Relaxed structures from a DFT study of these cases:
- MoO2Cl2 adsorbed on a full inhibitor layer of butylphosphonic acid (bound by BuPO3H2 → PC4H10O3* + ½ H2; 5.4 per nm²) on bare Cu(111)
- the reaction [C4H10O3P]* + MoO2Cl2 → Cl* + [C4H10O3P]MoO2Cl* at a full inhibitor layer of butylphosphonic acid (bound by BuPO3H2 → PC4H10O3* + ½ H2; 5.4 per nm²) on bare Cu(111)
- the reaction MoO2Cl2 → MoO2Cl* + Cl* at a full inhibitor layer of butylphosphonic acid (bound by BuPO3H2 → PC4H10O3* + ½ H2; 5.4 per nm²) on bare Cu(111)
- MoO2Cl2 adsorbed on a full inhibitor layer of butylphosphonic acid (bound by BuPO3H2 → PC4H10O3* + ½ H2; 5.4 per nm²), less one molecule per cell, on bare Cu(111)
- the reaction [C4H10O3P]* + MoO2Cl2 → Cl* + [C4H10O3P]MoO2Cl* at a full inhibitor layer of butylphosphonic acid (bound by BuPO3H2 → PC4H10O3* + ½ H2; 5.4 per nm²), less one molecule per cell, on bare Cu(111)

They can include metastable forms and reference structures, such as a clean host or a free molecule. Learned potentials proposed many of the starting structures, and made any amorphous part.

A slab (C32Cl2Cu108H80MoO26P8), relaxed in r2SCAN+rVV10 with the first 54 atoms held:
257
Lattice="13.0813 0 0 -6.5407 11.3288 0 0 0 32.5" pbc="T T F"
Cu 2.907 0 6
Cu 7.267 0 6
Cu 11.628 0 6
Cu 0.727 1.259 6
Cu 5.087 1.259 6
Cu 9.448 1.259 6
Cu -1.454 2.518 6
Cu 2.907 2.518 6
Cu 7.267 2.518 6
Cu 0.727 3.776 6
Cu 5.087 3.776 6
Cu 9.448 3.776 6
Cu -1.454 5.035 6
Cu 2.907 5.035 6
Cu 7.267 5.035 6
Cu -3.634 6.294 6
Cu 0.727 6.294 6
Cu 5.087 6.294 6
Cu -1.454 7.553 6
Cu 2.907 7.553 6
Cu 7.267 7.553 6
Cu -3.634 8.811 6
Cu 0.727 8.811 6
Cu 5.087 8.811 6
Cu -5.814 10.07 6
Cu -1.453 10.07 6
Cu 2.907 10.07 6
Cu 1.454 0 8.056
Cu 5.814 0 8.056
Cu 10.174 0 8.056
Cu -0.727 1.259 8.056
Cu 3.634 1.259 8.056
Cu 7.994 1.259 8.056
Cu 1.454 2.518 8.056
Cu 5.814 2.518 8.056
Cu 10.174 2.518 8.056
Cu -0.727 3.776 8.056
Cu 3.634 3.776 8.056
Cu 7.994 3.776 8.056
Cu -2.907 5.035 8.056
Cu 1.454 5.035 8.056
Cu 5.814 5.035 8.056
Cu -0.727 6.294 8.056
Cu 3.634 6.294 8.056
Cu 7.994 6.294 8.056
Cu -2.907 7.553 8.056
Cu 1.454 7.553 8.056
Cu 5.814 7.553 8.056
Cu -5.087 8.811 8.056
Cu -0.727 8.811 8.056
Cu 3.634 8.811 8.056
Cu -2.907 10.07 8.056
Cu 1.454 10.07 8.056
Cu 5.814 10.07 8.056
Cu 4.348 0.005 10.139
Cu 2.189 1.236 10.089
Cu 10.874 1.237 10.09
Cu -0.021 2.495 10.075
Cu 4.363 2.492 10.085
Cu 8.724 2.507 10.14
Cu 2.166 3.757 10.091
Cu 6.547 3.767 10.122
Cu -0.007 4.998 10.122
Cu 4.349 5.03 10.09
Cu 8.715 5.002 10.087
Cu -2.182 6.252 10.087
Cu 6.523 6.281 10.112
Cu -0.004 7.518 10.073
Cu 8.71 7.561 10.087
Cu -2.208 8.81 10.086
Cu 2.166 8.761 10.084
Cu 4.36 10.033 10.081
Cu -0.009 10.069 10.071
Cu 2.161 11.314 10.074
Cu 6.526 11.284 10.075
Cu 6.531 1.258 10.153
Cu 10.901 3.754 10.161
Cu 2.163 6.273 10.164
Cu 4.329 7.518 10.162
Cu 6.515 8.798 10.156
Cu -4.389 10.054 10.171
Cu 0.733 1.192 12.01
Cu -3.605 6.309 12.023
Cu -1.47 7.537 12.033
Cu 0.69 8.793 12.034
Cu 2.887 10.007 12.014
Cu 9.425 1.18 12.134
Cu 11.625 2.439 12.142
Cu 2.898 2.46 12.079
Cu 0.726 3.657 12.123
Cu 5.106 3.765 12.055
Cu 2.886 5.016 12.122
Cu 7.284 5.023 12.13
Cu 7.269 7.572 12.113
Cu -1.448 10.066 12.084
Cu 0.737 11.3 12.138
Cu 5.039 11.261 12.057
Cu 2.905 0.001 12.177
Cu 5.13 1.236 12.238
Cu 7.281 2.542 12.173
Cu 9.505 3.739 12.208
Cu -1.458 5.008 12.21
Cu 0.695 6.234 12.166
Cu 5.09 6.244 12.182
Cu -3.609 8.808 12.203
Cu 5.037 8.765 12.179
Cu 2.826 7.512 12.293
Cu 7.226 10.049 12.262
O 3.646 3.555 13.651
O 8.264 6.096 13.687
O 11.752 0.909 13.8
O -0.341 5.628 13.909
O 0.181 9.212 13.88
O 8.667 0.449 14.05
O 2.741 0.067 14.124
O 7.68 2.764 14.082
O 0.658 3.323 14.144
O 4.502 8.578 14.077
O 10.027 4.389 14.239
O 5.251 6.158 14.211
O -3.221 8.93 14.211
O 5.123 1.633 14.301
O 1.956 7.463 14.313
O 6.772 10.314 14.293
P 4.409 2.879 14.817
P 9.213 5.568 14.786
H -3.028 7.624 14.836
P 12.558 0.177 14.886
P 8.347 1.69 14.918
P 0.338 4.637 14.867
H 5.384 4.833 14.923
H 1.845 6.183 14.946
P 5.154 7.508 14.936
P 1.106 8.59 14.921
H 6.742 8.925 14.932
H 2.159 10.484 14.917
H 4.992 0.246 14.97
H 0.591 2.034 14.963
H 9.925 3.11 15.018
P -3.226 10.274 14.963
O -2.884 6.691 15.239
O 6.601 8.001 15.33
O 5.407 3.932 15.399
O 1.658 5.276 15.411
O -1.76 10.674 15.378
O 0.45 1.215 15.543
O 9.673 2.269 15.531
O 2.049 9.688 15.527
H 2.581 1.796 15.832
H 4.258 10.281 15.875
H -1.399 3.538 15.997
H 7.574 4.363 15.993
H -0.543 7.262 15.956
H 6.705 0.424 16.058
C 3.322 2.514 16.181
C 8.259 5.174 16.244
H 3.391 6.671 16.225
C 4.963 11.028 16.247
C -0.667 4.284 16.308
C 0.115 8.06 16.31
H -5.008 9.529 16.308
C 7.381 1.225 16.359
H 2.808 3.459 16.382
H 7.652 6.074 16.398
H 10.931 0.606 16.461
H -1.224 5.196 16.542
C 4.273 7.26 16.477
H -0.53 8.927 16.493
C -4.075 10.046 16.522
H 6.761 2.1 16.582
H 3.912 8.24 16.802
H -4.34 11.041 16.887
H 5.466 5.62 17.245
H -2.917 8.329 17.178
H 4.484 1.037 17.258
H 0.677 2.893 17.271
H 6.149 9.579 17.338
C 4.014 2.007 17.449
H 9.658 3.959 17.354
H 1.458 6.78 17.419
H 2.263 11.282 17.375
C 0.09 3.774 17.536
C 9.068 4.866 17.503
C 5.673 10.548 17.515
C 8.152 0.798 17.608
C 5.041 6.563 17.601
C 0.853 7.674 17.589
C -3.301 9.27 17.589
H 4.817 2.693 17.743
H 9.777 5.68 17.695
H 6.474 11.247 17.781
H 8.796 1.616 17.949
H 0.796 4.535 17.886
H 5.881 7.188 17.925
H 1.544 8.476 17.874
H -2.43 9.85 17.911
H 2.14 1.327 18.255
H 11.465 2.695 18.26
H -0.033 10.954 18.338
H 3.291 5.645 18.429
H -0.853 6.664 18.419
H 8.041 8.349 18.433
H 3.868 9.784 18.403
H 7.415 3.919 18.508
C 3.024 1.876 18.602
C 7.185 0.401 18.72
C -0.881 3.409 18.654
C 8.168 4.689 18.721
C -0.12 7.418 18.734
C 4.708 10.428 18.689
C 4.116 6.276 18.781
C -4.202 8.965 18.782
H 10.812 0.083 18.895
H 2.663 2.873 18.877
H -1.45 4.3 18.937
H 7.611 5.617 18.89
H -0.693 8.331 18.924
H 6.556 1.26 18.972
H 3.657 7.214 19.115
H -4.646 9.899 19.145
H 3.932 0.168 19.578
H 0.29 1.875 19.646
H -3.029 7.326 19.578
H 5.23 4.631 19.657
C 3.615 1.186 19.821
H 5.784 8.887 19.775
H 1.924 10.329 19.776
C -0.209 2.817 19.884
H 9.435 3.347 19.86
H 1.121 6.035 19.856
C -3.485 8.258 19.921
C 5.369 9.884 19.947
C 8.94 4.315 19.977
C 4.811 5.597 19.951
C 0.568 6.965 20.013
C 1.341 11.231 19.977
H 4.491 1.725 20.185
H 9.71 5.057 20.202
H 0.544 3.495 20.294
H 5.633 6.209 20.335
H -2.689 8.882 20.335
H 6.188 10.53 20.271
H 8.562 0.66 20.374
H 1.28 7.716 20.362
H 2.893 1.132 20.638
H -0.939 2.618 20.672
H -4.173 8.013 20.734
H 8.28 4.247 20.841
H 4.114 5.422 20.774
H -0.153 6.792 20.815
H 4.657 9.811 20.772
H 0.618 10.999 20.762
O 6.425 2.57 21.356
O 4.051 3.262 22.543
Mo 5.712 3.126 22.782
Cl 6.592 5.14 23.318
Cl 6.129 1.662 24.452

A slab (C32Cl2Cu108H80MoO26P8), relaxed in r2SCAN+rVV10 with the first 54 atoms held:
257
Lattice="13.0813 0 0 -6.5407 11.3288 0 0 0 32.5" pbc="T T F"
Cu 2.907 0 6
Cu 7.267 0 6
Cu 11.628 0 6
Cu 0.727 1.259 6
Cu 5.087 1.259 6
Cu 9.448 1.259 6
Cu -1.454 2.518 6
Cu 2.907 2.518 6
Cu 7.267 2.518 6
Cu 0.727 3.776 6
Cu 5.087 3.776 6
Cu 9.448 3.776 6
Cu -1.454 5.035 6
Cu 2.907 5.035 6
Cu 7.267 5.035 6
Cu -3.634 6.294 6
Cu 0.727 6.294 6
Cu 5.087 6.294 6
Cu -1.454 7.553 6
Cu 2.907 7.553 6
Cu 7.267 7.553 6
Cu -3.634 8.811 6
Cu 0.727 8.811 6
Cu 5.087 8.811 6
Cu -5.814 10.07 6
Cu -1.453 10.07 6
Cu 2.907 10.07 6
Cu 1.454 0 8.056
Cu 5.814 0 8.056
Cu 10.174 0 8.056
Cu -0.727 1.259 8.056
Cu 3.634 1.259 8.056
Cu 7.994 1.259 8.056
Cu 1.454 2.518 8.056
Cu 5.814 2.518 8.056
Cu 10.174 2.518 8.056
Cu -0.727 3.776 8.056
Cu 3.634 3.776 8.056
Cu 7.994 3.776 8.056
Cu -2.907 5.035 8.056
Cu 1.454 5.035 8.056
Cu 5.814 5.035 8.056
Cu -0.727 6.294 8.056
Cu 3.634 6.294 8.056
Cu 7.994 6.294 8.056
Cu -2.907 7.553 8.056
Cu 1.454 7.553 8.056
Cu 5.814 7.553 8.056
Cu -5.087 8.811 8.056
Cu -0.727 8.811 8.056
Cu 3.634 8.811 8.056
Cu -2.907 10.07 8.056
Cu 1.454 10.07 8.056
Cu 5.814 10.07 8.056
Cu 4.352 0.005 10.146
Cu 2.192 1.238 10.083
Cu 10.875 1.244 10.083
Cu -0.021 2.499 10.07
Cu 4.365 2.494 10.082
Cu 8.725 2.517 10.142
Cu 2.169 3.761 10.088
Cu 6.548 3.772 10.119
Cu 0.001 5.005 10.119
Cu 4.351 5.031 10.088
Cu 8.72 5.01 10.085
Cu -2.173 6.268 10.097
Cu 6.526 6.286 10.108
Cu -0.004 7.52 10.074
Cu -4.368 7.565 10.086
Cu -2.199 8.813 10.1
Cu 2.171 8.767 10.084
Cu 4.362 10.037 10.076
Cu -0.004 10.079 10.078
Cu 2.164 11.322 10.074
Cu 6.528 11.286 10.071
Cu 6.533 1.263 10.154
Cu 10.902 3.765 10.156
Cu 2.169 6.28 10.171
Cu 4.333 7.521 10.155
Cu 6.518 8.8 10.158
Cu -4.387 10.056 10.166
Cu 0.73 1.191 12.002
Cu -3.598 6.313 12.024
Cu 0.72 8.81 12.024
Cu 2.89 10.017 12.016
Cu 5.036 11.271 12.047
Cu 9.427 1.199 12.128
Cu 11.626 2.442 12.134
Cu 2.895 2.456 12.071
Cu 0.727 3.653 12.114
Cu 5.1 3.759 12.054
Cu 2.889 5.011 12.126
Cu 7.281 5.021 12.12
Cu -1.453 7.547 12.069
Cu 7.268 7.57 12.116
Cu -1.435 10.082 12.103
Cu 5.123 1.242 12.241
Cu 7.28 2.553 12.173
Cu 9.51 3.748 12.215
Cu -1.451 5.011 12.191
Cu 0.71 6.227 12.171
Cu 5.091 6.237 12.169
Cu -3.611 8.81 12.196
Cu 5.038 8.765 12.173
Cu -3.642 11.326 12.171
Cu 0.748 11.319 12.152
Cu 2.836 7.516 12.307
Cu 7.213 10.05 12.259
O 3.591 3.558 13.66
O 8.217 6.092 13.67
O 11.63 0.88 13.818
O -0.096 8.903 13.825
O -0.407 5.537 13.907
O 8.502 0.413 14.041
O 4.387 8.497 14.045
O 2.637 0.049 14.112
O 7.562 2.747 14.104
O 0.614 3.241 14.129
O 5.223 6.112 14.199
O -3.351 8.904 14.214
O 5.033 1.614 14.304
O 9.925 4.335 14.254
O 1.842 7.362 14.321
O 6.66 10.281 14.282
P 4.33 2.863 14.828
P 9.151 5.549 14.776
H -3.093 7.597 14.823
H 1.885 10.413 14.834
P 12.44 0.135 14.889
H 4.886 0.227 14.947
P 8.206 1.652 14.928
P 0.26 4.539 14.864
H 5.338 4.791 14.938
P 5.067 7.455 14.924
P 0.9 8.434 14.889
H 6.625 8.917 14.925
H 0.514 1.96 14.968
H 9.8 3.047 15.048
H 1.751 6.09 14.968
P -3.33 10.254 14.95
O -2.913 6.657 15.192
O 6.488 7.996 15.339
O -1.849 10.639 15.332
O 5.324 3.905 15.438
O 1.558 5.189 15.443
O 1.754 9.623 15.447
O 0.334 1.16 15.562
O 9.54 2.206 15.551
H 2.5 1.763 15.827
H 4.143 10.217 15.863
H 6.53 0.415 16.021
H -1.477 3.393 15.952
H 7.499 4.408 16.045
H -0.684 7.08 15.981
C 3.232 2.488 16.182
C 8.198 5.221 16.25
H 3.333 6.528 16.195
C 4.842 10.967 16.242
C -0.77 4.156 16.281
C -0.04 7.898 16.31
H -5.085 9.5 16.323
C 7.242 1.165 16.359
H 2.708 3.428 16.376
H 7.608 6.136 16.373
H 10.802 0.54 16.454
H -1.352 5.054 16.503
C 4.17 7.178 16.452
H -0.704 8.75 16.492
C -4.171 10.058 16.519
H 6.666 2.05 16.645
H 3.739 8.138 16.752
H -4.474 11.057 16.839
H 4.385 1.021 17.286
H 0.584 2.799 17.276
H 5.448 5.63 17.268
H -3.015 8.384 17.275
H 6.06 9.544 17.333
H 2.202 11.206 17.251
H 9.514 3.985 17.437
H 1.348 6.662 17.41
C 3.917 1.995 17.46
C -0.032 3.662 17.527
C 9.027 4.962 17.508
C 5.554 10.497 17.512
C 8.003 0.615 17.568
H -3.259 5.712 17.587
C 4.96 6.55 17.602
C 0.731 7.548 17.579
C -3.376 9.36 17.622
H 4.719 2.683 17.751
H 1.415 8.364 17.837
H 6.331 11.218 17.788
H 0.643 4.441 17.898
H 5.755 7.23 17.927
H -2.489 9.951 17.874
H -0.052 10.493 18.005
H 8.546 1.424 18.07
H 11.341 2.551 18.2
H 2.07 1.267 18.288
H 3.243 5.558 18.415
H -0.963 6.545 18.439
H 3.777 9.658 18.379
C 0.486 11.287 18.539
C 2.918 1.884 18.607
C -1.023 3.268 18.619
H 7.982 8.534 18.595
H 7.346 4.307 18.684
C -0.219 7.293 18.743
C 4.582 10.34 18.676
H 6.276 0.694 18.839
H 2.501 2.877 18.811
C 8.172 5.021 18.768
H 7.713 6.014 18.837
C 4.039 6.224 18.774
H -1.607 4.148 18.903
H -0.783 8.21 18.949
C -4.243 9.166 18.862
H 4.099 11.303 18.873
H 3.537 7.141 19.104
H -4.665 10.133 19.16
H 1.825 9.887 19.525
H 0.157 1.742 19.614
H 3.939 0.316 19.709
H 5.213 4.624 19.658
H -3.06 7.586 19.75
H 1.032 5.895 19.832
H 5.707 8.85 19.783
C 1.153 10.71 19.778
C 3.525 1.314 19.878
C -0.368 2.669 19.855
C 4.755 5.572 19.949
C 5.246 9.828 19.945
H 9.337 3.705 20.038
C 8.966 4.732 20.032
C 0.488 6.826 20.007
C -3.492 8.548 20.03
H 9.832 5.395 20.119
H 4.339 1.949 20.233
H 8.296 0.137 20.288
H 0.361 3.357 20.292
H 5.55 6.213 20.337
H 6.03 10.511 20.281
H 1.211 7.569 20.352
H -2.673 9.194 20.359
O 6.761 2.515 20.459
H 0.415 10.329 20.489
H -1.112 2.442 20.623
H 2.784 1.237 20.677
H 4.065 5.37 20.771
H -0.221 6.651 20.819
H 4.524 9.726 20.758
H 8.355 4.881 20.925
H -4.15 8.383 20.886
Mo 7.002 2.37 22.125
Cl 9.168 1.875 22.575
Cl 5.685 0.712 22.92
O 6.578 3.824 22.857

A slab (C32Cl2Cu108H80MoO26P8), relaxed in r2SCAN+rVV10 with the first 54 atoms held:
257
Lattice="13.0813 0 0 -6.5407 11.3288 0 0 0 32.5" pbc="T T F"
Cu 2.907 0 6
Cu 7.267 0 6
Cu 11.628 0 6
Cu 0.727 1.259 6
Cu 5.087 1.259 6
Cu 9.448 1.259 6
Cu -1.454 2.518 6
Cu 2.907 2.518 6
Cu 7.267 2.518 6
Cu 0.727 3.776 6
Cu 5.087 3.776 6
Cu 9.448 3.776 6
Cu -1.454 5.035 6
Cu 2.907 5.035 6
Cu 7.267 5.035 6
Cu -3.634 6.294 6
Cu 0.727 6.294 6
Cu 5.087 6.294 6
Cu -1.454 7.553 6
Cu 2.907 7.553 6
Cu 7.267 7.553 6
Cu -3.634 8.811 6
Cu 0.727 8.811 6
Cu 5.087 8.811 6
Cu -5.814 10.07 6
Cu -1.453 10.07 6
Cu 2.907 10.07 6
Cu 1.454 0 8.056
Cu 5.814 0 8.056
Cu 10.174 0 8.056
Cu -0.727 1.259 8.056
Cu 3.634 1.259 8.056
Cu 7.994 1.259 8.056
Cu 1.454 2.518 8.056
Cu 5.814 2.518 8.056
Cu 10.174 2.518 8.056
Cu -0.727 3.776 8.056
Cu 3.634 3.776 8.056
Cu 7.994 3.776 8.056
Cu -2.907 5.035 8.056
Cu 1.454 5.035 8.056
Cu 5.814 5.035 8.056
Cu -0.727 6.294 8.056
Cu 3.634 6.294 8.056
Cu 7.994 6.294 8.056
Cu -2.907 7.553 8.056
Cu 1.454 7.553 8.056
Cu 5.814 7.553 8.056
Cu -5.087 8.811 8.056
Cu -0.727 8.811 8.056
Cu 3.634 8.811 8.056
Cu -2.907 10.07 8.056
Cu 1.454 10.07 8.056
Cu 5.814 10.07 8.056
Cu 2.182 1.229 10.086
Cu 6.528 1.251 10.113
Cu 10.893 1.252 10.123
Cu -0.005 2.48 10.073
Cu 4.37 2.487 10.12
Cu 8.702 2.522 10.113
Cu 2.189 3.767 10.091
Cu 10.898 3.756 10.093
Cu -0.022 5.04 10.074
Cu 4.356 5.007 10.11
Cu 8.7 5.018 10.115
Cu 6.539 6.245 10.077
Cu -2.197 6.286 10.087
Cu 2.177 6.281 10.084
Cu -0.008 7.544 10.083
Cu 4.361 7.544 10.106
Cu 8.721 7.54 10.139
Cu -2.215 8.802 10.097
Cu 6.514 8.785 10.08
Cu -4.391 10.043 10.108
Cu -0.007 10.053 10.099
Cu -2.177 11.305 10.12
Cu 2.18 11.305 10.093
Cu 6.527 11.308 10.112
Cu 6.522 3.755 10.185
Cu 2.176 8.805 10.155
Cu 4.348 10.059 10.166
Cu 0.74 3.806 12.001
Cu 0.778 1.185 12.105
Cu 9.455 1.278 12.088
Cu -1.434 2.503 12.137
Cu 2.888 2.473 12.085
Cu 9.47 3.751 12.145
Cu 2.874 5.017 12.131
Cu -1.43 5.061 12.09
Cu 5.078 6.214 12.061
Cu 0.724 6.3 12.109
Cu -1.49 7.525 12.078
Cu 2.909 7.532 12.123
Cu 7.259 7.487 12.053
Cu -1.462 10.019 12.133
Cu 7.239 10.01 12.105
Cu -3.63 11.258 12.107
Cu 0.689 11.253 12.078
Cu 11.598 0.035 12.162
Cu 5.056 1.177 12.187
Cu 7.248 2.501 12.193
Cu 5.033 3.714 12.218
Cu 7.283 4.956 12.214
Cu 9.419 6.308 12.155
Cu -3.669 8.795 12.225
Cu 0.74 8.778 12.159
Cu 5.073 8.786 12.192
Cu 2.902 10.038 12.239
O 7.951 1.025 13.604
O -0.726 8.531 13.614
O -0.261 3.351 13.682
O 5.672 6.962 13.748
O 3.13 6.109 13.883
O 6.417 9.457 13.903
Cl -2.753 5.139 13.968
O 11.894 0.363 14.087
O 1.536 1.608 14.061
O -3.84 9.744 14.11
O 4.943 1.09 14.203
O 4.315 3.518 14.156
O 7.335 5.114 14.195
O 2.693 10.361 14.281
O 0.816 6.622 14.502
H 2.814 3.719 14.574
H 7.376 8.332 14.622
P 0.782 2.811 14.667
P 6.665 6.344 14.745
P 8.692 0.378 14.816
H 2.637 8.987 14.834
H 1.267 0.43 14.948
O 1.878 3.89 14.925
P 6.031 10.594 14.876
P 5.005 2.417 14.991
P 2.3 6.681 15.012
O 7.724 7.488 15.026
H -1.86 11.231 14.995
O 9.781 1.355 15.267
O 6.46 2.767 15.271
Mo -0.682 7.682 15.287
O 2.735 8.121 15.373
P -3.173 9.469 15.443
O -2.587 8.029 15.489
O -5.764 11.14 15.575
O -2 10.472 15.676
H 0.225 10.845 15.912
H -0.858 1.846 16.056
H 4.114 9.836 16.064
C 7.628 0.104 16.219
H 9.737 1.876 16.229
C -0.099 2.614 16.208
H 6.952 3.161 16.168
H 3.161 1.701 16.283
H -0.656 3.557 16.253
C 5.844 6.063 16.321
H 4.92 6.648 16.28
O 0.128 8.704 16.31
H 5.518 8.842 16.327
C 5.174 9.882 16.287
H 5.566 5.008 16.358
H 7.267 1.093 16.497
C 4.073 2.256 16.529
H 3.274 5.234 16.619
C 2.392 5.877 16.626
H 1.532 5.216 16.669
H 3.75 3.268 16.792
Cl -1.038 5.911 16.859
H -5.045 9.075 16.898
C -4.074 9.556 16.999
H 2.146 9.798 17.18
H -4.246 10.61 17.215
O 7.512 3.546 17.282
O 9.839 2.461 17.405
C 1.793 10.802 17.424
H 5.046 0.593 17.496
H 1.104 1.413 17.534
C 0.687 2.424 17.5
H 1.536 3.114 17.534
H 7.662 6.047 17.499
H 11.46 0.209 17.649
H -2.908 5.082 17.613
C 6.65 6.444 17.564
H 6.749 7.533 17.612
C 5.421 10.565 17.634
H 9.205 0.08 17.69
C 4.783 1.627 17.725
H 1.546 7.452 17.849
H 6.488 10.761 17.768
H 5.714 2.169 17.918
C 2.389 6.757 17.873
H 3.296 7.367 17.922
P 8.822 3.397 18.019
H -3.211 7.827 17.964
C -3.274 8.906 18.131
H -2.243 9.281 18.134
O 9.485 4.829 18.255
H 0.033 10.047 18.402
C 0.851 10.74 18.623
H 6.929 0.392 18.749
H -1.082 2.027 18.651
C -0.193 2.656 18.726
H -0.568 3.686 18.704
H 5.396 8.723 18.739
H 3.854 9.543 18.696
H 2.97 1.136 18.771
H 5.915 4.841 18.767
C 5.983 5.932 18.835
C 4.927 9.712 18.797
H 4.955 6.307 18.884
C 3.907 1.666 18.971
H 1.337 5.298 19.034
H 3.079 5.106 19.067
C 2.278 5.855 19.101
H 3.622 2.705 19.178
H -4.96 8.842 19.453
C -3.918 9.179 19.484
H 7.88 1.984 19.654
C 8.451 2.916 19.71
H -3.951 10.26 19.664
H 1.98 9.35 19.852
C 1.539 10.345 19.92
H 4.842 0.018 20.027
C 0.53 2.393 20.038
H 7.783 6.064 20.037
H 0.892 1.362 20.089
H 7.775 3.674 20.119
C 6.726 6.333 20.103
C 5.232 10.339 20.149
H 11.348 0.015 20.22
C 4.577 1.064 20.198
H 10.326 1.974 20.168
H 1.395 3.051 20.157
H 2.344 11.044 20.165
H 6.672 7.411 20.271
H 6.31 10.429 20.306
C 2.336 6.607 20.421
H 5.495 1.601 20.451
H 3.25 7.204 20.496
H 1.486 7.284 20.523
H -3.151 7.402 20.452
C 9.673 2.737 20.604
H 10.257 3.664 20.619
C -3.181 8.482 20.618
H -2.148 8.834 20.685
H 0.835 10.34 20.756
H -0.132 2.553 20.891
H 6.303 5.845 20.985
H 4.821 9.745 20.969
H 3.917 1.104 21.067
H 2.316 5.92 21.269
H -3.659 8.663 21.583
H 8.695 1.427 21.999
C 9.304 2.338 22.027
H 11.156 1.314 22.499
H 8.669 3.116 22.466
C 10.528 2.112 22.904
H 11.14 3.016 22.961
H 10.25 1.833 23.921
